Relaxed structures from a DFT study of these cases:
- rutile TiO2 with 1 Y for Ti and 1 V for Ti in 8 formula units; lowest arrangement found, stress-free
- anatase TiO2 with 1 Y for Ti and 1 V for Ti in 8 formula units; lowest arrangement found, stress-free
- α-PbO2-type TiO2 with 1 Y for Ti and 1 V for Ti in 8 formula units; lowest arrangement found, stress-free

They can include metastable forms, forms that only their symmetry keeps from distorting, and reference structures, such as a clean host or a free molecule. Many lattices were held, and may come from another functional. Learned potentials proposed many of the starting structures, and made any amorphous part.

A crystal, started in the rutile structure (16 O, 6 Ti, 1 V and 1 Y atoms), loosely relaxed in PBEsol with the lattice free:
24
Lattice="4.5788 4.5742 0.0096 4.8372 -4.8328 -0.0042 -4.7113 0.1203 -5.9848" pbc="T T T"
O 1.437 -3.356 -5.789
O 3.317 -1.467 -5.741
V 2.56 2.062 -4.574
Ti 2.2 -2.265 -4.459
O 0.911 -0.958 -4.503
O 3.716 0.838 -4.505
O -0.917 0.866 -4.541
O 0.742 3.789 -4.457
O 3.198 3.16 -3.353
O 1.381 1.345 -3.307
Ti 0.003 0.076 -3.088
O 1.495 -3.336 -2.95
O 3.277 -1.553 -2.942
Ti 4.802 -0.31 -2.926
O 3.887 -3.952 -1.579
Ti 2.549 -2.633 -1.55
O 5.584 -1.062 -1.498
O 0.843 -0.923 -1.536
O 3.843 0.683 -1.495
Y 2.354 2.269 -1.514
O 3.297 -1.613 -0.016
Ti 4.638 -0.038 -0.011
O 6.133 1.234 -0.009
Ti 4.732 4.394 -0.002

A crystal, started in the rutile structure (Ti6VYO16), loosely relaxed in PBEsol with the lattice free:
{"group": "Cm", "cell": {"a": 13.83, "b": 6.408, "c": 6.953, "beta": 119.74}, "sites": [["O", "2a", 0.1081, 0, 0.3046], ["O", "2a", 0.1145, 0.5, 0.4443], ["O", "2a", 0.116, 0, 0.949], ["O", "2a", 0.1222, 0.5, 0.809], ["O", "2a", 0.3473, 0.5, 0.0314], ["O", "2a", 0.3605, 0.5, 0.6817], ["O", "2a", 0.3673, 0, 0.566], ["O", "2a", 0.3698, 0, 0.1905], ["O", "4b", 0.2332, 0.1987, 0.7317], ["O", "4b", 0.2606, 0.2957, 0.2756], ["O", "4b", 0.4674, 0.207, 0.973], ["O", "4b", 0.4942, 0.3061, 0.507], ["Ti", "2a", 0.1113, 0, 0.5712], ["Ti", "2a", 0.2482, 0, 0.2305], ["Ti", "2a", 0.3581, 0, 0.8156], ["Ti", "2a", 0.3693, 0.5, 0.4331], ["Ti", "2a", 0.4922, 0, 0.4748], ["Ti", "2a", 0.4931, 0.5, 0.9886], ["V", "2a", 0.2376, 0.5, 0.7759], ["Y", "2a", 0.1142, 0.5, 0.129]]}

A crystal, started in the rutile structure (Ti6VYO16), relaxed in PBEsol with the lattice free:
{"group": "Cm", "cell": {"a": 13.905, "b": 6.407, "c": 6.922, "beta": 119.79}, "sites": [["O", "2a", 0.1241, 0, 0.3104], ["O", "2a", 0.1278, 0, 0.9333], ["O", "2a", 0.1292, 0.5, 0.4438], ["O", "2a", 0.1317, 0.5, 0.821], ["O", "2a", 0.357, 0, 0.186], ["O", "2a", 0.3735, 0.5, 0.0599], ["O", "2a", 0.3793, 0.5, 0.707], ["O", "2a", 0.3861, 0, 0.5845], ["O", "4b", 0.0204, 0.2049, 0.5135], ["O", "4b", 0.229, 0.2885, 0.2399], ["O", "4b", 0.2556, 0.1943, 0.7457], ["O", "4b", 0.4968, 0.194, 0.0086], ["Ti", "2a", 0.0118, 0.5, 0.543], ["Ti", "2a", 0.1196, 0.5, 0.1724], ["Ti", "2a", 0.1308, 0, 0.5783], ["Ti", "2a", 0.2522, 0.5, 0.7635], ["Ti", "2a", 0.3764, 0, 0.8367], ["Ti", "2a", 0.4896, 0.5, 0.0007], ["V", "2a", 0.2366, 0, 0.1923], ["Y", "2a", 0.375, 0.5, 0.385]]}

A crystal, started in the rutile structure (Ti6VYO16), relaxed in r2SCAN+rVV10 with the lattice free:
{"group": "Cm", "cell": {"a": 13.912, "b": 6.404, "c": 6.859, "beta": 119.31}, "sites": [["O", "2a", 0.1233, 0, 0.3101], ["O", "2a", 0.1285, 0, 0.9304], ["O", "2a", 0.1298, 0.5, 0.4431], ["O", "2a", 0.1313, 0.5, 0.8254], ["O", "2a", 0.3564, 0, 0.179], ["O", "2a", 0.3732, 0.5, 0.0605], ["O", "2a", 0.379, 0.5, 0.7084], ["O", "2a", 0.3857, 0, 0.5844], ["O", "4b", 0.0202, 0.2054, 0.514], ["O", "4b", 0.2295, 0.287, 0.2392], ["O", "4b", 0.2552, 0.1946, 0.7455], ["O", "4b", 0.4969, 0.1941, 0.0086], ["Ti", "2a", 0.0128, 0.5, 0.5465], ["Ti", "2a", 0.1197, 0.5, 0.1671], ["Ti", "2a", 0.1303, 0, 0.5816], ["Ti", "2a", 0.2527, 0.5, 0.762], ["Ti", "2a", 0.3757, 0, 0.8398], ["Ti", "2a", 0.4902, 0.5, 0.0045], ["V", "2a", 0.2371, 0, 0.1895], ["Y", "2a", 0.3749, 0.5, 0.3861]]}

A crystal, started in the rutile structure (Ti6VYO16), relaxed in LDA with the lattice free:
{"group": "Cm", "cell": {"a": 13.728, "b": 6.375, "c": 6.754, "beta": 119.32}, "sites": [["O", "2a", 0.1261, 0, 0.3113], ["O", "2a", 0.1288, 0, 0.9291], ["O", "2a", 0.1294, 0.5, 0.8257], ["O", "2a", 0.1296, 0.5, 0.4419], ["O", "2a", 0.3605, 0, 0.1825], ["O", "2a", 0.3734, 0.5, 0.0622], ["O", "2a", 0.378, 0.5, 0.7076], ["O", "2a", 0.3828, 0, 0.5806], ["O", "4b", 0.0206, 0.2055, 0.5143], ["O", "4b", 0.2299, 0.2869, 0.2372], ["O", "4b", 0.2553, 0.1949, 0.7493], ["O", "4b", 0.497, 0.1949, 0.0079], ["Ti", "2a", 0.0092, 0.5, 0.5388], ["Ti", "2a", 0.1198, 0.5, 0.1611], ["Ti", "2a", 0.131, 0, 0.5849], ["Ti", "2a", 0.2504, 0.5, 0.7607], ["Ti", "2a", 0.3756, 0, 0.8442], ["Ti", "2a", 0.4904, 0.5, 0.0051], ["V", "2a", 0.2384, 0, 0.1924], ["Y", "2a", 0.3754, 0.5, 0.3875]]}

A crystal, started in the columbite structure (Ti6VYO16), loosely relaxed in PBEsol with the lattice free:
{"group": "C2", "cell": {"a": 9.255, "b": 11.107, "c": 4.926, "beta": 90.95}, "sites": [["O", "4c", 0.1092, 0.0547, 0.8315], ["O", "4c", 0.1118, 0.4355, 0.3193], ["O", "4c", 0.1158, 0.9414, 0.3256], ["O", "4c", 0.1193, 0.317, 0.8413], ["O", "4c", 0.1244, 0.5541, 0.8673], ["O", "4c", 0.1322, 0.1905, 0.3388], ["O", "4c", 0.1323, 0.8058, 0.8078], ["O", "4c", 0.1638, 0.7068, 0.2999], ["Ti", "2a", 0, 0.9094, 0], ["Ti", "2b", 0, 0.0879, 0.5], ["Ti", "4c", 0.2418, 0.1577, 0.0102], ["Ti", "4c", 0.2499, 0.8397, 0.5004], ["V", "2a", 0, 0.4101, 0], ["Y", "2b", 0, 0.6041, 0.5]]}

A crystal, started in the columbite structure (16 O, 6 Ti, 1 V and 1 Y atoms), relaxed in PBEsol with the lattice free:
24
Lattice="0.058 0.0068 4.9065 4.6517 5.5501 0.0611 -4.6421 5.542 -0.0465" pbc="T T T"
O -1.492 2.276 0.25
O -1.043 4.912 0.376
O -1.262 7.664 0.365
O 3.585 4.877 0.465
Ti -2.363 3.793 1.118
Y 0.046 1.202 1.226
Ti 0.076 6.52 1.181
Ti 2.383 3.814 1.309
O -3.55 4.871 2.028
O 1.236 7.67 2.042
O 1.067 4.929 2.121
O 1.53 2.284 2.331
O -1.184 3.4 2.733
O -1.032 6.235 2.887
O -1.167 8.996 2.877
O 3.571 6.2 3.101
Ti 0.01 10.125 3.649
Ti 0.06 4.441 3.722
V -2.143 7.292 3.682
Ti 2.313 7.394 3.675
O -3.295 6.205 4.311
O 1.075 6.184 4.521
O 1.251 9.057 4.513
O 1.24 3.37 4.71

A crystal, started in the columbite structure (16 O, 6 Ti, 1 V and 1 Y atoms), loosely relaxed in r2SCAN+rVV10 with the lattice free:
24
Lattice="0.0606 0.0047 4.9148 4.6535 5.5471 0.0613 -4.642 5.5376 -0.0514" pbc="T T T"
O -1.488 2.283 0.23
O -1.047 4.91 0.369
O -1.262 7.661 0.365
O 3.582 4.881 0.465
Ti -2.368 3.79 1.115
Y 0.045 1.221 1.231
Ti 0.078 6.51 1.183
Ti 2.396 3.812 1.314
O -3.542 4.875 2.028
O 1.238 7.667 2.038
O 1.072 4.927 2.127
O 1.533 2.29 2.354
O -1.175 3.385 2.722
O -1.034 6.226 2.888
O -1.152 8.987 2.877
O 3.565 6.189 3.099
Ti 0.063 4.427 3.727
V -2.14 7.281 3.688
Ti 2.31 7.382 3.677
Ti 0.016 10.122 3.65
O -3.289 6.197 4.317
O 1.078 6.171 4.529
O 1.247 9.044 4.516
O 1.241 3.361 4.728

A crystal, started in the columbite structure (16 O, 6 Ti, 1 V and 1 Y atoms), loosely relaxed in LDA with the lattice free:
24
Lattice="0.0687 0.0066 4.8699 4.618 5.4702 0.0712 -4.6123 5.4654 -0.0567" pbc="T T T"
O -1.48 2.252 0.221
O -1.032 4.848 0.369
O -1.26 7.559 0.376
O 3.568 4.821 0.47
Ti -2.358 3.737 1.1
Y 0.051 1.218 1.211
Ti 0.071 6.414 1.179
Ti 2.383 3.757 1.314
O -3.524 4.823 2.001
O 1.232 7.573 2.018
O 1.062 4.864 2.107
O 1.517 2.262 2.343
O -1.17 3.347 2.688
O -1.014 6.139 2.869
O -1.152 8.86 2.858
O 3.549 6.106 3.074
Ti 2.29 7.291 3.641
Ti 0.018 10 3.622
Ti 0.067 4.367 3.696
V -2.122 7.196 3.665
O -3.266 6.097 4.275
O 1.075 6.078 4.482
O 1.245 8.918 4.475
O 1.244 3.297 4.698
